Relaxed structures from a DFT study of an adlayer of SiF on Si-terminated MnP-type RhSi(011) (axes b < a < c)

They can include metastable forms and reference structures, such as a clean host or a free molecule. Learned potentials proposed many of the starting structures, and made any amorphous part.

A slab (F20Rh48Si68), relaxed in rev-vdW-DF2 with the first 48 atoms held:
136
Lattice="13.2151 0 0 -5.5688 11.9845 0 0 0 25" pbc="T T F"
Si 12.645 1.027 6
Si 5.431 1.414 6
Si 7.949 4.023 6
Si 0.735 4.41 6
Si 3.253 7.019 6
Si 9.255 7.406 6
Si -1.443 10.016 6
Si 4.559 10.403 6
Rh 10.353 0.718 6.726
Rh 1.421 2.201 6.726
Rh 5.657 3.714 6.726
Rh 9.94 5.197 6.726
Rh 0.961 6.71 6.726
Rh 5.244 8.194 6.726
Rh -3.735 9.707 6.726
Rh 0.548 11.19 6.726
Rh 3.475 0.243 6.992
Rh 7.711 1.756 6.992
Rh -1.221 3.239 6.992
Rh 3.015 4.752 6.992
Rh 7.298 6.235 6.992
Rh -1.681 7.748 6.992
Rh 2.602 9.231 6.992
Rh 6.838 10.744 6.992
Si 3.701 2.543 7.718
Si 9.702 2.93 7.718
Si -0.995 5.539 7.718
Si 5.006 5.926 7.718
Si 7.524 8.535 7.718
Si 0.31 8.922 7.718
Si 2.828 11.531 7.718
Si -4.386 11.918 7.718
Si 0.161 2.173 8.795
Si 6.162 2.559 8.795
Si 8.68 5.169 8.795
Si 1.466 5.556 8.795
Si 3.984 8.165 8.795
Si -3.23 8.552 8.795
Si -0.712 11.161 8.795
Si 5.289 11.548 8.795
Rh 6.848 0.35 9.521
Rh 11.084 1.863 9.521
Rh 2.152 3.346 9.521
Rh 6.388 4.859 9.521
Rh -2.544 6.343 9.521
Rh 1.692 7.856 9.521
Rh 5.975 9.339 9.521
Rh -3.004 10.852 9.521
Rh 8.006 7.348 9.746
Rh 7.581 11.903 9.745
Rh 4.206 1.399 9.788
Rh 8.458 2.941 9.796
Rh -0.479 4.409 9.763
Rh 3.757 5.918 9.81
Rh -0.933 8.938 9.813
Rh 3.356 10.398 9.766
Si 9.124 0.716 10.453
Si 1.915 1.082 10.498
Si 4.437 3.702 10.539
Si 10.454 4.106 10.471
Si -0.25 6.721 10.473
Si 8.295 9.635 10.532
Si 1.11 10.05 10.497
Si 5.749 7.053 10.597
Si 11.588 0.796 11.537
Si 5.6 0.366 11.557
Si 0.916 3.407 11.574
Si 6.921 3.814 11.627
Si 9.416 6.506 11.585
Si 2.221 6.788 11.616
Si 4.712 9.332 11.579
Si -2.504 9.782 11.611
Rh 6.766 10.503 12.16
Rh 3.264 0.056 12.343
Rh 7.623 1.558 12.283
Rh -1.396 3.13 12.307
Rh 2.433 9.096 12.333
Rh 2.936 4.544 12.387
Rh -1.744 7.61 12.377
Rh 0.582 1.075 12.509
Rh 9.151 4.108 12.531
Rh 0.242 5.59 12.548
Rh 7.194 6.15 12.497
Rh -0.209 10.114 12.526
Rh 4.123 11.559 12.563
Rh 4.935 2.547 12.682
Rh 4.429 7.048 12.769
Rh 8.844 8.654 12.991
Si -2.07 5.351 13.198
Si 6.465 8.436 13.328
Si 1.89 11.247 13.312
Si 9.868 1.938 13.408
Si 2.475 2.389 13.351
Si 5.358 4.806 13.445
Si 0.552 7.977 13.453
Si -4.257 11.007 13.529
Si 6.33 11.942 13.996
Si 6.43 1.508 14.229
Si -0.425 3.699 14.41
Si 3.07 5.869 14.367
Si -2.498 8.312 14.374
Si -1.22 11.235 14.398
Si 8.569 5.393 14.498
Si 0.847 5.709 14.846
Si 4.596 8.36 14.811
Si 4.479 10.68 14.759
Si 3.981 1.45 14.902
Si 8.181 7.677 15.16
F -2.146 9.81 15.223
Si 1.161 2.187 15.389
Si 0.858 11.037 15.444
Si 10.718 4.666 15.506
F 6.975 2.181 15.573
F 7.55 4.584 15.708
F -2.08 7.449 15.662
Si 10.218 2.352 15.757
Si 5.708 5.015 15.812
Si 0.924 8.702 15.805
Si -4.433 11.813 15.814
F 3.709 5.248 15.871
F 3.776 11.314 16.082
Si 6.085 7.297 16.212
F 0.363 6.125 16.338
F 4.219 2.094 16.357
F 8.873 8.51 16.403
F 11.504 1.683 16.481
F 2.303 8.188 16.479
F 7.503 11.229 16.604
F 1.628 3.006 16.714
F 9.099 2.156 16.874
F -3.243 11.538 16.87
F 1.096 11.753 16.868
F -2.222 5.245 16.982
F -0.144 8.606 16.993
F 5.587 4.131 17.128
F 6.155 7.692 17.77

A slab (F20Rh48Si68), relaxed in rev-vdW-DF2 with the first 48 atoms held:
136
Lattice="13.2151 0 0 -5.5688 11.9845 0 0 0 25" pbc="T T F"
Si 12.645 1.027 6
Si 5.431 1.414 6
Si 7.949 4.023 6
Si 0.735 4.41 6
Si 3.253 7.019 6
Si 9.255 7.406 6
Si -1.443 10.016 6
Si 4.559 10.403 6
Rh 10.353 0.718 6.726
Rh 1.421 2.201 6.726
Rh 5.657 3.714 6.726
Rh 9.94 5.197 6.726
Rh 0.961 6.71 6.726
Rh 5.244 8.194 6.726
Rh -3.735 9.707 6.726
Rh 0.548 11.19 6.726
Rh 3.475 0.243 6.992
Rh 7.711 1.756 6.992
Rh -1.221 3.239 6.992
Rh 3.015 4.752 6.992
Rh 7.298 6.235 6.992
Rh -1.681 7.748 6.992
Rh 2.602 9.231 6.992
Rh 6.838 10.744 6.992
Si 3.701 2.543 7.718
Si 9.702 2.93 7.718
Si -0.995 5.539 7.718
Si 5.006 5.926 7.718
Si 7.524 8.535 7.718
Si 0.31 8.922 7.718
Si 2.828 11.531 7.718
Si -4.386 11.918 7.718
Si 0.161 2.173 8.795
Si 6.162 2.559 8.795
Si 8.68 5.169 8.795
Si 1.466 5.556 8.795
Si 3.984 8.165 8.795
Si -3.23 8.552 8.795
Si -0.712 11.161 8.795
Si 5.289 11.548 8.795
Rh 6.848 0.35 9.521
Rh 11.084 1.863 9.521
Rh 2.152 3.346 9.521
Rh 6.388 4.859 9.521
Rh -2.544 6.343 9.521
Rh 1.692 7.856 9.521
Rh 5.975 9.339 9.521
Rh -3.004 10.852 9.521
Rh 4.206 1.395 9.748
Rh 8.452 2.922 9.784
Rh -0.483 4.408 9.78
Rh 3.763 5.917 9.835
Rh 8.028 7.377 9.785
Rh -0.938 8.933 9.807
Rh 3.342 10.388 9.757
Rh 7.586 11.925 9.787
Si 9.138 0.691 10.529
Si 1.952 1.085 10.471
Si 4.456 3.68 10.544
Si 10.435 4.096 10.473
Si -0.264 6.701 10.496
Si 5.774 7.062 10.511
Si 8.264 9.681 10.535
Si 1.09 10.064 10.451
Si 5.58 0.424 11.502
Si 4.727 9.418 11.534
Si 11.557 0.811 11.623
Si 0.914 3.461 11.581
Si 6.934 3.815 11.637
Si 9.429 6.387 11.585
Si 2.254 6.763 11.64
Si -2.545 9.816 11.659
Rh 7.653 1.59 12.289
Rh -1.386 3.138 12.299
Rh -1.825 7.584 12.314
Rh 2.444 9.111 12.332
Rh 6.747 10.601 12.28
Rh 3.289 0.13 12.363
Rh 2.948 4.568 12.436
Rh -0.271 10.094 12.443
Rh 0.612 1.101 12.488
Rh 7.18 6.091 12.486
Rh 9.205 4.105 12.577
Rh 4.478 7.112 12.562
Rh 4.993 2.545 12.706
Rh 0.244 5.621 12.693
Rh 8.784 8.673 12.786
Rh 4.089 11.61 12.799
Si 0.475 7.952 13.126
Si 1.727 11.318 13.122
Si 2.556 2.305 13.229
Si 6.425 8.371 13.236
Si 5.187 4.897 13.404
Si -1.993 5.293 13.411
Si -4.264 11.012 13.485
Si 9.883 1.958 13.557
Si -0.553 2.187 14.242
Si 6.487 1.393 14.253
Si -2.874 7.728 14.331
Si 5.589 10.49 14.258
Si 8.279 5.299 14.498
Si 4.096 1.131 14.622
Si 2.196 4.487 14.596
Si -0.308 11.108 14.57
Si 4.341 8.351 14.65
Si 3.126 10.396 14.985
Si 0.355 5.722 15.131
Si 7.941 7.655 15.073
Si 1.416 2.121 15.519
F 7.213 4.425 15.606
Si 10.3 4.894 15.572
F -2.05 8.318 15.593
F 7.017 1.718 15.725
F 6.223 10.958 15.652
F 3.385 4.763 15.828
Si 5.391 4.91 15.755
Si -3.997 11.671 15.795
Si 10.261 2.526 15.901
F 4.114 1.722 16.148
Si 1.029 9.899 16.08
F -0.468 4.81 16.242
Si 5.759 7.214 16.153
F 3.598 11.418 16.182
F 8.375 8.717 16.258
F -2.621 11.08 16.413
Si 0.88 7.562 16.553
F 11.454 1.834 16.747
F 10.409 5.772 16.928
F 9.059 2.396 16.951
F 1.597 2.717 17.011
F 5.335 3.944 17.023
F 2.404 7.279 17.037
F -4.991 11.479 17.027
F 1.1 10.576 17.54
F 5.833 7.68 17.687
F -0.055 7.413 17.841
